Relaxed point defects in LaCaPd6 (P4/mmm)

Each is one defect in a periodic cell, named by the atoms that it adds and removes. Nearby atoms may have rearranged, and its site needn't be the most stable one. Unless it was free, the lattice is the bulk crystal's, which may come from another functional.

One interstitial H atom (Ca2HLa2Pd12), relaxed in r2SCAN with the lattice free:
17
Lattice="-4.1733 -4.1733 0 0.0012 8.3454 0.0053 0.0083 20.8582 -8.2771" pbc="T T T"
La -4.108 16.727 -8.231
Pd -1.994 18.787 -8.218
La -4.075 20.867 -8.224
Pd -2.014 22.979 -8.208
Pd -4.025 14.63 -6.109
Pd -2.011 16.644 -6.109
Pd -4.105 18.791 -6.093
Pd -1.999 20.897 -6.093
H -1.482 18.274 -5.557
Ca -4.094 8.366 -4.046
Pd -2.021 10.467 -3.983
Ca -4.089 12.534 -4.045
Pd -1.998 14.617 -4.04
Pd -4.1 2.109 -2.017
Pd -2.01 4.199 -2.017
Pd -4.085 6.279 -2.021
Pd -2.007 8.357 -2.021
